Relaxed structures: I4/mmm In(101) on F-43m CdSe(110)

11 cells of In(101) on 4 of CdSe(110), with [1-2-1] along [1-10]; the film is strained by +3.4% and −2.5% in the plane and −0.3% along its normal. The learned potential PET-MAD placed the film on the substrate, for up to three pairs of terminations. DFT then relaxed up to 6 Å on each side of the interface, with the rest of the substrate held and the rest of the film rigid, and the same atoms of each slab alone.

The interface (Cd44In55Se44), relaxed in r2SCAN+rVV10:
143
Lattice="8.6421 0 0 0 12.2218 0 0 0 50.4" pbc="T T F"
Se 2.166 1.693 7.622
Se 6.487 1.693 7.622
Se 2.166 7.804 7.622
Se 6.487 7.804 7.622
Cd 0.005 0.479 8.354
Cd 4.326 0.479 8.354
Cd 0.005 6.59 8.354
Cd 4.326 6.59 8.354
Cd 2.165 3.071 9.847
Cd 6.486 3.071 9.847
Cd 2.165 9.182 9.847
Cd 6.486 9.182 9.847
Se 0.004 4.598 10.017
Se 4.325 4.598 10.017
Se 0.004 10.708 10.017
Se 4.325 10.708 10.017
Se 2.165 1.574 12.084
Se 6.486 1.574 12.084
Se 2.165 7.685 12.084
Se 6.486 7.685 12.084
Cd 0.005 0.041 12.173
Cd 4.326 0.041 12.173
Cd 0.005 6.152 12.173
Cd 4.326 6.152 12.173
Cd 2.16 3.056 14.279
Cd 6.482 3.056 14.279
Se 0 4.583 14.279
Se 4.321 4.583 14.279
Cd 2.16 9.166 14.279
Cd 6.482 9.166 14.279
Se 0 10.694 14.279
Se 4.321 10.694 14.279
Cd 0 0 16.439
Cd 4.321 0 16.439
Se 2.16 1.528 16.439
Se 6.482 1.528 16.439
Cd 0 6.111 16.439
Cd 4.321 6.111 16.439
Se 2.16 7.639 16.439
Se 6.482 7.639 16.439
Cd 2.16 3.056 18.6
Cd 6.482 3.056 18.6
Se 0 4.583 18.6
Se 4.321 4.583 18.6
Cd 2.16 9.166 18.6
Cd 6.482 9.166 18.6
Se 0 10.694 18.6
Se 4.321 10.694 18.6
Cd 0 0 20.76
Cd 4.321 0 20.76
Se 2.16 1.528 20.76
Se 6.482 1.528 20.76
Cd 0 6.111 20.76
Cd 4.321 6.111 20.76
Se 2.16 7.639 20.76
Se 6.482 7.639 20.76
Cd 2.16 3.056 22.921
Cd 6.482 3.056 22.921
Se 0 4.583 22.921
Se 4.321 4.583 22.921
Cd 2.16 9.166 22.921
Cd 6.482 9.166 22.921
Se 0 10.694 22.921
Se 4.321 10.694 22.921
Se 6.467 7.575 25.018
Cd 0.002 0.03 25.075
Cd 4.304 0.025 25.062
Se 6.469 1.54 25.094
Se 2.159 1.559 25.091
Cd 0.003 6.091 25.085
Cd 4.3 6.055 25.129
Se 2.158 7.608 25.058
Cd 6.521 9.162 27.094
Se 4.311 10.62 27.146
Se 8.614 4.573 27.248
Cd 2.1 9.171 27.182
Se 8.628 10.736 27.25
Cd 2.16 3.09 27.26
Cd 6.451 3.055 27.265
Se 4.318 4.62 27.366
Se 2.09 1.4 29.294
Se 2.104 7.606 29.323
Se 6.518 7.806 29.341
Cd 4.291 12.075 29.317
Se 6.458 1.481 29.42
Cd 8.55 6.053 29.463
Cd 4.363 6.167 29.566
Cd 8.529 12.005 29.606
In 8.302 3.779 31.351
In 7.097 9.779 31.354
In 2.551 2.331 31.853
In 1.794 8.61 31.875
In 5.603 1.901 32.037
In 5.473 4.95 32.022
In 4.342 11.2 32.075
In 1.194 11.523 32.217
In 2.349 5.47 32.32
In 4.707 7.97 32.506
In 7.933 6.918 32.585
In 8.37 1.763 33.7
In 6.133 11.923 34.535
In 2.845 0.636 34.663
In 7.631 4.758 34.758
In 5.161 2.838 34.908
In 1.985 3.732 34.911
In 4.439 5.984 34.888
In 1.419 7.287 34.884
In 6.701 8.542 34.877
In 3.634 9.685 34.886
In 0.362 10.618 34.932
In 4.733 0.799 37.472
In 1.59 1.91 37.472
In 7.09 3.021 37.472
In 3.947 4.132 37.472
In 0.804 5.243 37.472
In 6.304 6.354 37.472
In 3.161 7.465 37.472
In 0.019 8.577 37.472
In 5.518 9.688 37.472
In 2.376 10.799 37.472
In 7.875 11.91 37.472
In 1.097 0.015 40.085
In 6.596 1.126 40.085
In 3.454 2.237 40.085
In 0.311 3.348 40.085
In 5.811 4.459 40.085
In 2.668 5.57 40.085
In 8.167 6.681 40.085
In 5.025 7.792 40.085
In 1.882 8.903 40.085
In 7.382 10.014 40.085
In 4.239 11.125 40.085
In 2.981 0.364 42.772
In 8.48 1.476 42.772
In 5.338 2.587 42.772
In 2.195 3.698 42.772
In 7.695 4.809 42.772
In 4.552 5.92 42.772
In 1.409 7.031 42.772
In 6.909 8.142 42.772
In 3.767 9.253 42.772
In 0.624 10.364 42.772
In 6.123 11.475 42.772

The strained slab of I4/mmm In(101) alone (In55), relaxed in r2SCAN+rVV10:
55
Lattice="8.6421 0 0 0 12.2218 0 0 0 24" pbc="T T F"
In 0.942 0.444 6.754
In 6.445 1.568 6.754
In 3.3 2.663 6.754
In 0.167 3.784 6.755
In 5.652 4.893 6.756
In 2.518 6.01 6.755
In 8.012 7.111 6.758
In 4.872 8.231 6.755
In 1.723 9.338 6.759
In 7.224 10.452 6.755
In 4.087 11.56 6.756
In 2.863 0.682 9.379
In 8.367 1.795 9.377
In 5.222 2.903 9.38
In 2.085 4.017 9.377
In 7.579 5.123 9.378
In 4.439 6.24 9.38
In 1.294 7.345 9.38
In 6.794 8.462 9.379
In 3.65 9.572 9.379
In 0.506 10.682 9.381
In 6.008 11.797 9.378
In 4.767 0.943 12
In 1.624 2.054 12
In 7.124 3.166 12
In 3.981 4.277 12
In 0.839 5.388 12
In 6.338 6.499 12
In 3.196 7.61 12
In 0.053 8.721 12
In 5.553 9.832 12
In 2.41 10.943 12
In 7.909 12.054 12
In 1.131 0.159 14.613
In 6.63 1.27 14.613
In 3.488 2.381 14.613
In 0.345 3.492 14.613
In 5.845 4.603 14.613
In 2.702 5.715 14.613
In 8.202 6.825 14.613
In 5.059 7.937 14.613
In 1.916 9.048 14.613
In 7.416 10.159 14.613
In 4.273 11.27 14.613
In 3.015 0.509 17.301
In 8.515 1.62 17.301
In 5.372 2.731 17.301
In 2.229 3.842 17.301
In 7.729 4.953 17.301
In 4.586 6.064 17.301
In 1.444 7.175 17.301
In 6.943 8.286 17.301
In 3.801 9.397 17.301
In 0.658 10.509 17.301
In 6.158 11.62 17.301
